Relaxed structures: Ia-3 Y2O3(110) on F-43m ZnTe(110)

2 cells of Y2O3(110) on 6 of ZnTe(110), with [001] along [1-1-1]; the film is strained by −0.4% and −0.4% in the plane and +0.5% along its normal. The learned potential PET-MAD placed the film on the substrate, for up to three pairs of terminations. DFT then relaxed up to 6 Å on each side of the interface, with the rest of the substrate held and the rest of the film rigid, and the same atoms of each slab alone.

The strained slab of Ia-3 Y2O3(110) alone (120 O and 80 Y atoms), relaxed in r2SCAN+rVV10:
200
Lattice="8.606 6.0853 0 -8.606 12.1707 0 0 0 30.72" pbc="T T F"
O -3.643 6.414 6.732
O 3.519 6.676 6.745
O -5.087 9.719 6.745
O -3.643 15.542 6.732
Y 0.656 3.009 6.781
O 0.661 5.197 6.815
Y 0.656 12.136 6.781
O 0.661 14.325 6.815
O 1.048 0.85 6.939
O 1.048 9.978 6.939
Y -1.541 5.643 6.979
Y 2.784 8.665 6.994
Y -5.822 11.708 6.994
Y -1.541 14.771 6.979
O -1.391 3.32 7.066
O -1.194 7.748 7.13
O -1.391 12.448 7.066
O -1.194 16.876 7.13
Y 5.336 5.524 7.166
Y -3.27 8.567 7.166
Y 2.123 5.659 8.365
O 4.058 9.658 8.366
O -4.548 12.7 8.366
Y 2.123 14.787 8.365
O 1.917 3.317 8.495
O 1.917 12.445 8.495
Y -0.186 8.924 8.62
Y -0.186 18.052 8.62
O 6.414 6.882 8.653
O -2.192 9.925 8.653
Y 4.134 11.907 8.689
Y -4.472 14.95 8.689
O 1.856 7.862 8.764
O -6.75 10.905 8.764
O 4.244 5.009 9.018
O -2.284 5.292 9.009
O -4.362 8.051 9.018
Y 6.16 9.051 8.976
Y -2.446 12.094 8.976
O -2.284 14.42 9.009
O 1.136 5.344 10.412
O -1.212 7.853 10.43
Y 2.919 9.088 10.382
Y -5.687 12.131 10.382
O 1.136 14.472 10.412
O -1.212 16.981 10.43
O 0.787 0.817 10.509
O 0.787 9.945 10.509
Y 1.205 3.01 10.614
Y 5.514 6.027 10.601
Y -3.092 9.07 10.601
Y 1.205 12.138 10.614
O -0.997 3.329 10.684
O -0.997 12.457 10.684
Y -1.073 5.665 10.843
O 4.942 8.217 10.768
O 3.358 11.248 10.755
O -3.664 11.26 10.768
O -5.248 14.291 10.755
Y -1.073 14.793 10.843
O 4.152 5.175 12.151
O 2.24 8.1 12.234
O -4.454 8.217 12.151
Y -0.008 8.707 12.224
O -6.366 11.143 12.234
Y -0.008 17.835 12.224
O -2.619 5.05 12.392
O -2.619 14.178 12.392
Y 2.001 5.849 12.47
Y 6.305 8.89 12.471
Y -2.301 11.933 12.471
Y 2.001 14.977 12.47
O 6.622 6.646 12.551
O -1.984 9.689 12.551
Y 4.012 2.993 12.718
O 1.762 3.599 12.707
Y 4.012 12.121 12.718
O 1.762 12.727 12.707
O -0.147 6.524 12.79
O -0.147 15.652 12.79
Y 5.092 6.039 14.103
Y -3.514 9.082 14.103
O -0.96 3.474 14.188
O 0.637 9.559 14.197
O -7.969 12.602 14.197
O -0.96 12.602 14.188
O 5 8.359 14.261
O -3.606 11.401 14.261
Y -1.499 5.655 14.351
Y 2.793 8.692 14.35
O 3.214 10.885 14.44
Y -5.813 11.734 14.35
O -5.391 13.928 14.44
Y -1.499 14.783 14.351
O 5.228 3.848 14.512
O 2.889 6.368 14.505
O -3.378 6.891 14.512
O -5.717 9.411 14.505
Y 1.062 2.617 14.598
Y 1.062 11.745 14.598
O -0.231 6.641 15.91
O -0.231 15.769 15.91
O 6.253 6.374 15.993
Y 6.433 8.696 15.982
O -2.353 9.416 15.993
Y -2.173 11.739 15.982
O 2.144 3.852 16.153
Y -0.15 8.893 16.231
Y 4.155 11.933 16.231
O 2.144 12.98 16.153
Y -4.451 14.976 16.231
Y -0.15 18.021 16.231
O -2.44 4.802 16.311
O -2.44 13.93 16.311
Y 1.872 6.044 16.477
O 2.053 8.367 16.467
O -6.553 11.41 16.467
Y 1.872 15.172 16.477
O -0.069 2.016 16.551
O -0.069 11.144 16.551
Y -1.359 6.039 17.863
O 3.079 10.891 17.948
O -5.527 13.934 17.948
Y -1.359 15.167 17.863
O 5.093 3.856 18.022
O -3.513 6.898 18.022
O 5.416 8.372 17.956
O -3.19 11.415 17.956
Y 1.202 3 18.11
Y 5.514 6.048 18.111
Y -3.092 9.09 18.111
Y 1.202 12.128 18.11
O 3.306 6.383 18.2
O -5.3 9.425 18.2
O 0.661 5.182 18.272
O -0.936 8.225 18.265
O 0.661 14.31 18.272
O -0.936 17.353 18.265
Y 3.214 8.699 18.358
Y -5.393 11.742 18.358
O -0.146 2.121 19.658
O -2.057 5.064 19.749
O -0.146 11.249 19.658
Y 4.306 11.747 19.747
O -2.057 14.192 19.749
Y -4.3 14.79 19.747
O 1.686 8.098 19.922
O -6.92 11.141 19.922
Y 2.018 5.855 19.981
Y 6.3 8.894 19.969
Y -2.305 11.937 19.969
Y 2.018 14.983 19.981
O 2.333 3.606 20.054
O 2.333 12.734 20.054
Y 8.312 6.051 20.204
O 6.063 6.642 20.244
Y -0.294 9.093 20.204
O -2.543 9.684 20.244
O 4.148 9.555 20.321
O -4.458 12.598 20.321
Y 0.832 3.026 21.631
Y 0.832 12.154 21.631
O 0.716 5.314 21.736
O 3.354 6.51 21.739
O -3.623 6.552 21.701
O -5.252 9.553 21.739
O 0.716 14.442 21.736
O -3.622 15.68 21.701
Y -1.474 5.677 21.882
Y -1.474 14.805 21.882
O 0.925 0.809 22.035
O -1.41 3.344 21.977
O -1.075 7.896 22
Y 2.807 8.679 21.962
O 0.925 9.937 22.035
Y -5.799 11.722 21.962
O -1.41 12.472 21.977
O -1.075 17.023 22
Y 5.392 5.734 22.276
Y -3.214 8.776 22.276
O 2.022 3.343 23.42
Y 2.215 5.613 23.445
O 4.139 9.681 23.384
O 2.022 12.471 23.42
O -4.467 12.724 23.384
Y 2.215 14.741 23.445
Y -0.109 8.931 23.595
Y 4.187 11.992 23.625
Y -4.419 15.034 23.625
Y -0.109 18.059 23.595
O 6.613 7.028 23.734
O -1.993 10.071 23.734
O 1.613 7.688 23.776
Y 6.131 9.186 23.811
O -6.993 10.731 23.776
Y -2.474 12.229 23.811
O -2.226 5.263 23.928
O -2.225 14.391 23.928
O 4.218 5.006 23.992
O -4.388 8.049 23.992

The interface (120 O, 54 Te, 80 Y and 54 Zn atoms), relaxed in r2SCAN+rVV10:
308
Lattice="8.606 6.0853 0 -8.606 12.1707 0 0 0 50.4" pbc="T T F"
Te -2.155 4.4 6.63
Te 2.148 4.4 6.63
Te -6.458 10.485 6.63
Te -2.155 10.485 6.63
Te 2.148 10.485 6.63
Te -2.155 16.57 6.63
Zn -0.005 5.62 7.358
Zn 4.298 5.62 7.358
Zn -4.308 11.705 7.358
Zn -0.005 11.705 7.358
Zn 4.298 11.705 7.358
Zn -0.005 17.79 7.358
Zn -2.153 3.059 8.891
Zn 2.15 3.059 8.891
Zn -6.456 9.144 8.891
Zn -2.153 9.144 8.891
Zn 2.15 9.144 8.891
Zn -2.153 15.23 8.891
Te -0.003 1.528 8.996
Te -4.306 7.614 8.996
Te -0.003 7.614 8.996
Te 4.3 7.613 8.996
Te -4.306 13.699 8.996
Te -0.003 13.699 8.996
Te -2.151 4.547 11.099
Te 2.152 4.547 11.099
Zn 0.001 6.075 11.143
Zn 4.304 6.075 11.143
Te -6.454 10.633 11.099
Te -2.151 10.633 11.099
Te 2.152 10.633 11.099
Zn -4.302 12.16 11.143
Zn 0.001 12.16 11.143
Zn 4.304 12.16 11.143
Te -2.151 16.718 11.099
Zn 0.001 18.245 11.143
Te 0 1.521 13.265
Zn -2.151 3.043 13.265
Zn 2.152 3.043 13.265
Te -4.303 7.607 13.265
Te 0 7.607 13.265
Te 4.303 7.607 13.265
Zn -6.454 9.128 13.265
Zn -2.151 9.128 13.265
Zn 2.151 9.128 13.265
Te -4.303 13.692 13.265
Te 0 13.692 13.265
Zn -2.152 15.213 13.265
Zn 0 0 15.417
Te -2.151 4.564 15.417
Te 2.151 4.564 15.417
Te 6.454 4.564 15.417
Zn -4.303 6.085 15.417
Zn 0 6.085 15.417
Zn 4.303 6.085 15.417
Te -6.455 10.649 15.417
Te -2.152 10.649 15.417
Te 2.151 10.649 15.417
Zn -4.303 12.171 15.417
Zn 0 12.171 15.417
Te 0 1.521 17.568
Zn -2.151 3.043 17.568
Zn 2.152 3.043 17.568
Te -4.303 7.607 17.568
Te 0 7.607 17.568
Te 4.303 7.607 17.568
Zn -6.454 9.128 17.568
Zn -2.151 9.128 17.568
Zn 2.151 9.128 17.568
Te -4.303 13.692 17.568
Te 0 13.692 17.568
Zn -2.152 15.213 17.568
Te 6.413 4.541 19.738
Te -2.12 4.569 19.708
Te 2.154 4.562 19.722
Zn 4.297 6.112 19.735
Zn 8.562 6.064 19.69
Te -6.436 10.715 19.66
Te -2.142 10.665 19.663
Zn 0.026 12.143 19.669
Zn 4.312 12.137 19.666
Zn 0.027 6.127 19.788
Te 2.167 10.612 19.755
Zn -4.277 12.225 19.784
Te -4.257 7.671 21.748
Te 0.025 13.833 21.682
Zn 2.189 2.972 21.813
Zn -2.037 9.112 21.771
Zn -6.397 9.196 21.77
Te -0.022 1.497 21.857
Zn -2.131 3.098 21.89
Te 4.327 7.629 21.923
Zn -2.253 15.187 21.919
Te 0.053 7.562 22.034
Zn 2.148 9.135 21.971
Te -4.338 13.586 22.054
Zn 4.328 11.769 23.336
Zn 0.088 11.913 23.332
Zn -0.053 17.717 23.432
Zn 4.333 5.631 23.59
Te -2.08 10.7 23.807
Te 2.113 4.372 24.042
Te -2.073 4.558 24.063
Te -6.474 10.422 24.065
Te 2.15 10.648 24.187
Te -2.171 16.482 24.19
Zn 0.033 6.21 24.412
Zn -4.382 11.96 24.352
O 0.431 6.944 26.13
O -4.379 12.434 26.216
O 6.298 6.536 26.548
Y -4.138 14.662 26.611
O 4.17 9.26 26.66
O -2.24 9.554 26.651
Y 4.375 11.45 26.69
Y 6.353 8.692 26.837
Y 2.132 5.664 26.92
O -4.655 7.531 26.856
Y -2.144 11.737 26.871
Y 2.046 14.764 26.878
O 0.281 15.987 26.894
O 4.004 4.577 26.987
Y -0.23 8.971 26.994
O -0.107 2.08 27.12
Y 8.308 5.906 27.097
O -0.056 11.216 27.09
O -2.244 14 27.226
O -2.256 4.905 27.275
Y -3.44 8.82 28.257
O 1 4.678 28.433
Y 5.184 5.875 28.352
O -5.222 14.231 28.434
O -5.573 9.743 28.474
O 1.025 13.742 28.484
O 2.99 6.715 28.575
O 3.331 11.216 28.559
Y -5.174 11.963 28.59
Y -0.849 15.021 28.589
Y -0.927 5.812 28.678
O -1.339 7.972 28.711
Y 3.43 8.91 28.666
O 1.21 9.231 28.739
O 5.577 8.059 28.843
O -3.07 11.134 28.769
O -7.353 12.305 28.772
O -1.413 17.214 28.828
Y 1.123 2.413 28.852
Y 1.124 11.539 28.895
O -2.212 5.009 30.242
O -2.216 14.131 30.228
O 4.471 4.878 30.3
Y 2.236 5.467 30.319
O -4.11 7.929 30.282
Y 2.245 14.612 30.287
O -0.377 1.841 30.454
Y -0.07 8.699 30.517
O -0.406 10.942 30.452
Y -4.351 14.8 30.515
Y -0.053 17.843 30.541
O 0.252 6.449 30.619
Y 4.228 11.762 30.559
O 0.267 15.597 30.6
O -4.641 12.528 30.721
O 2.092 3.299 30.822
Y 6.244 8.897 30.786
O 4.006 9.523 30.8
Y -2.373 11.949 30.761
O 2.082 12.453 30.862
Y -1.275 5.863 32.16
O 1.277 9.381 32.245
O -7.329 12.424 32.245
Y -1.275 14.991 32.16
O 7.239 5.137 32.318
O 2.873 6.338 32.252
O -1.366 8.18 32.318
O -5.733 9.38 32.252
Y 0.737 2.435 32.407
Y 5.033 5.471 32.407
Y -3.573 8.514 32.407
Y 0.737 11.563 32.407
O 5.453 7.665 32.496
O -3.153 10.707 32.496
O -1.14 3.672 32.569
O -3.477 6.192 32.561
O -1.14 12.8 32.569
O -3.477 15.32 32.561
Y 3.299 8.524 32.654
Y -5.307 11.566 32.654
O 2.007 3.422 33.967
O -0.115 6.199 34.05
Y 0.063 8.521 34.04
O 2.007 12.55 33.967
O -0.114 15.327 34.05
Y 0.063 17.649 34.04
O 4.381 9.763 34.208
O -4.226 12.806 34.208
Y 2.088 5.674 34.286
Y 6.392 8.716 34.287
Y -2.214 11.758 34.287
Y 2.088 14.802 34.286
O -0.204 1.583 34.367
O -0.204 10.711 34.367
O 4.289 5.149 34.523
O -4.317 8.192 34.523
Y 4.11 11.954 34.534
Y -4.496 14.997 34.534
O 2.168 7.925 34.605
O -6.438 10.967 34.605
Y 0.879 2.823 35.919
Y 0.879 11.951 35.919
O 5.314 7.674 36.004
O -0.955 8.196 36.013
O -3.292 10.717 36.004
O -0.955 17.324 36.013
O -1.278 3.683 36.077
O -1.278 12.811 36.077
Y -0.856 5.875 36.166
Y 3.438 8.91 36.167
Y -5.168 11.952 36.167
Y -0.856 15.003 36.166
O 1.303 5.01 36.321
O -3.065 6.209 36.255
O 2.898 11.093 36.328
O -5.707 14.135 36.328
O 1.302 14.138 36.321
O -3.065 15.337 36.255
Y 5.448 5.482 36.414
Y -3.158 8.525 36.414
O 2.085 8.042 37.726
O -6.521 11.085 37.726
O 0.176 1.84 37.809
Y 6.532 8.53 37.798
O 0.176 10.968 37.809
Y -2.074 11.573 37.798
O 3.923 4.873 37.969
O -4.683 7.916 37.969
Y -0.065 8.717 38.047
Y 4.239 11.757 38.047
Y -4.367 14.799 38.047
Y -0.065 17.845 38.047
O 4.555 9.512 38.126
O -4.051 12.555 38.126
Y 1.947 5.86 38.293
O -0.304 6.465 38.283
Y 1.947 14.988 38.293
O -0.304 15.592 38.283
O 6.392 6.348 38.366
O -2.214 9.391 38.366
O -3.004 6.348 39.747
Y 3.011 8.897 39.679
Y -5.595 11.94 39.679
O -3.004 15.476 39.747
O 2.934 2.107 39.83
O -1.419 3.318 39.761
O 2.934 11.235 39.83
O -1.419 12.446 39.761
Y 0.733 2.429 39.904
Y 5.033 5.496 39.922
Y -3.573 8.539 39.922
Y 0.733 11.557 39.904
O 1.153 4.621 40.009
O 1.153 13.749 40.009
Y -0.982 5.479 40.137
O 3.152 6.71 40.085
O 0.799 9.222 40.105
O -5.454 9.753 40.085
O -7.807 12.265 40.105
Y -0.982 14.607 40.137
O 6.303 6.509 41.504
O 4.217 9.271 41.512
O -2.303 9.552 41.504
Y 4.378 11.6 41.546
O -4.389 12.314 41.512
Y -4.228 14.643 41.546
O 0.083 6.703 41.754
Y 6.409 8.741 41.836
Y -2.197 11.784 41.836
O 0.083 15.831 41.754
O 4.132 4.641 41.87
Y 2.124 5.646 41.904
O -4.474 7.684 41.87
Y 2.125 14.774 41.904
O 0.024 2.128 42.027
O 0.024 11.256 42.027
O -2.126 4.908 42.15
Y -0.18 8.903 42.161
O -2.126 14.036 42.15
Y -0.18 18.031 42.161
Y 5.213 6 43.365
O 3.132 6.814 43.395
Y -3.393 9.043 43.365
O -5.474 9.856 43.395
Y -0.851 5.895 43.529
Y 3.479 8.922 43.545
O 3.337 11.248 43.455
Y -5.127 11.965 43.545
O -5.269 14.291 43.455
Y -0.851 15.023 43.529
O 0.894 4.593 43.586
O 0.894 13.721 43.586
Y 1.287 2.43 43.749
O 1.274 9.371 43.712
Y 1.287 11.558 43.749
O -7.332 12.414 43.712
O -1.577 7.886 43.784
O 5.583 8.154 43.789
O -3.023 11.197 43.789
O -1.577 17.014 43.784

The strained slab of Ia-3 Y2O3(110) alone (120 O and 80 Y atoms), relaxed in r2SCAN+rVV10:
200
Lattice="8.606 6.0853 0 -8.606 12.1707 0 0 0 30.72" pbc="T T F"
O 6.336 6.524 6.727
O -2.27 9.567 6.727
O 4.186 9.305 6.79
O -4.42 12.348 6.79
Y 4.424 11.471 6.918
Y -4.182 14.513 6.918
O 3.943 4.496 7.002
O 0.343 6.887 6.954
O -4.663 7.539 7.002
O 0.343 16.014 6.954
Y 2.062 5.642 7.134
Y 6.374 8.664 7.1
Y -2.232 11.707 7.1
Y 2.062 14.77 7.134
O -0.072 2.097 7.305
Y 8.34 5.911 7.287
Y -0.266 8.954 7.287
O -0.072 11.225 7.305
O -2.195 4.889 7.355
O -2.196 14.017 7.355
Y 5.164 5.796 8.452
Y -3.442 8.839 8.453
O 1.03 4.63 8.685
O 3.029 6.673 8.727
O -5.577 9.716 8.727
O 3.367 11.212 8.746
O 1.03 13.758 8.685
O -5.239 14.255 8.746
Y -0.851 5.888 8.769
Y 3.428 8.892 8.841
Y -5.178 11.935 8.841
Y -0.851 15.016 8.769
O 5.573 8.018 9.022
O -1.405 8.057 8.983
O 1.237 9.254 8.985
O -3.033 11.06 9.022
O -7.369 12.297 8.986
O -1.405 17.186 8.983
Y 1.125 2.408 9.097
Y 1.125 11.536 9.097
O -2.196 5.01 10.401
O -2.196 14.138 10.401
O 4.492 4.877 10.477
Y 2.248 5.468 10.519
O -4.114 7.92 10.477
Y 2.248 14.596 10.519
O -0.383 1.831 10.665
Y -0.064 8.709 10.743
O -0.383 10.959 10.665
Y -0.065 17.837 10.743
O 0.265 6.468 10.796
Y 4.259 11.756 10.756
Y -4.347 14.799 10.756
O 0.265 15.595 10.796
Y 6.251 8.906 10.978
O 4.009 9.499 10.972
Y -2.355 11.949 10.978
O -4.597 12.542 10.972
O 2.098 3.311 11.06
O 2.098 12.439 11.06
Y -1.263 5.863 12.363
O 1.289 9.382 12.448
O -7.317 12.424 12.448
Y -1.263 14.991 12.363
O 7.252 5.138 12.522
O 2.885 6.338 12.456
O -1.354 8.181 12.522
O -5.721 9.381 12.456
Y 0.749 2.435 12.611
Y 5.045 5.472 12.611
Y -3.561 8.514 12.611
Y 0.749 11.563 12.611
O 5.465 7.665 12.7
O -3.141 10.708 12.7
O -1.128 3.673 12.772
O -3.465 6.193 12.765
O -1.128 12.801 12.772
O -3.465 15.321 12.765
Y 3.311 8.524 12.858
Y -5.295 11.567 12.858
O 2.019 3.422 14.171
Y 0.075 8.521 14.243
O 2.019 12.55 14.171
Y 0.075 17.649 14.243
O -0.102 6.199 14.253
O -0.103 15.327 14.253
O 4.393 9.764 14.412
O -4.213 12.806 14.412
Y 2.099 5.674 14.489
Y 6.404 8.716 14.49
Y -2.202 11.759 14.49
Y 2.099 14.802 14.489
O -0.192 1.584 14.571
O -0.192 10.712 14.571
O 4.301 5.149 14.727
O -4.305 8.192 14.727
Y 4.122 11.955 14.737
Y -4.484 14.998 14.737
O 2.18 7.925 14.809
O -6.426 10.968 14.809
Y 0.891 2.824 16.122
Y 0.891 11.952 16.122
O 5.326 7.675 16.207
O -0.943 8.197 16.217
O -3.28 10.717 16.207
O -0.943 17.325 16.217
O -1.266 3.684 16.281
O -1.266 12.812 16.281
Y -0.844 5.876 16.37
Y 3.45 8.91 16.37
Y -5.156 11.953 16.37
Y -0.844 15.004 16.37
O 1.315 5.01 16.524
O -3.053 6.209 16.459
O 2.91 11.093 16.532
O -5.696 14.136 16.532
O 1.315 14.138 16.524
O -3.053 15.337 16.459
Y 5.46 5.482 16.618
Y -3.146 8.525 16.618
O 2.097 8.042 17.93
O -6.509 11.085 17.93
O 0.188 1.84 18.012
Y 6.544 8.53 18.001
O 0.188 10.968 18.012
Y -2.062 11.573 18.001
O 3.935 4.874 18.172
O -4.671 7.916 18.172
Y -0.053 8.717 18.25
Y -0.053 17.845 18.25
O 4.567 9.512 18.33
Y 4.251 11.757 18.25
O -4.039 12.555 18.33
Y -4.355 14.8 18.25
Y 1.959 5.861 18.497
O -0.292 6.465 18.486
Y 1.959 14.989 18.497
O -0.292 15.593 18.486
O 6.404 6.348 18.57
O -2.202 9.391 18.57
Y 3.023 8.897 19.882
Y -5.583 11.94 19.882
O 2.946 2.108 20.034
O -1.407 3.319 19.964
O -2.992 6.349 19.95
O 2.946 11.236 20.034
O -1.407 12.447 19.964
O -2.992 15.477 19.95
Y 0.745 2.429 20.108
Y 5.045 5.497 20.126
Y -3.561 8.539 20.126
Y 0.745 11.557 20.108
O 1.165 4.622 20.212
O 1.165 13.75 20.212
Y -0.97 5.479 20.341
O 3.164 6.71 20.289
O 0.811 9.223 20.309
O -5.442 9.753 20.289
O -7.795 12.265 20.309
Y -0.97 14.607 20.341
O 6.315 6.51 21.708
O 4.229 9.272 21.715
O -2.291 9.552 21.708
Y 4.39 11.601 21.75
O -4.377 12.314 21.715
Y -4.216 14.643 21.75
O 0.095 6.704 21.957
Y 6.421 8.742 22.039
Y -2.185 11.784 22.039
O 0.095 15.832 21.957
O 4.144 4.642 22.074
Y 2.136 5.646 22.108
O -4.463 7.685 22.074
Y 2.136 14.774 22.108
O 0.036 2.128 22.23
O 0.036 11.256 22.23
O -2.114 4.909 22.354
Y -0.168 8.904 22.364
O -2.114 14.037 22.354
Y -0.168 18.032 22.364
Y 5.225 6.001 23.569
O 3.144 6.814 23.599
Y -3.381 9.043 23.569
O -5.462 9.857 23.599
Y -0.839 5.895 23.733
Y 3.491 8.922 23.749
O 3.349 11.249 23.659
Y -5.115 11.965 23.749
O -5.257 14.292 23.659
Y -0.839 15.023 23.733
O 0.906 4.593 23.789
O 0.906 13.721 23.789
O 1.286 9.372 23.916
O -7.32 12.415 23.916
Y 1.299 2.43 23.952
O -1.565 7.886 23.987
O 5.595 8.155 23.993
O -3.011 11.198 23.993
Y 1.299 11.558 23.952
O -1.565 17.014 23.987
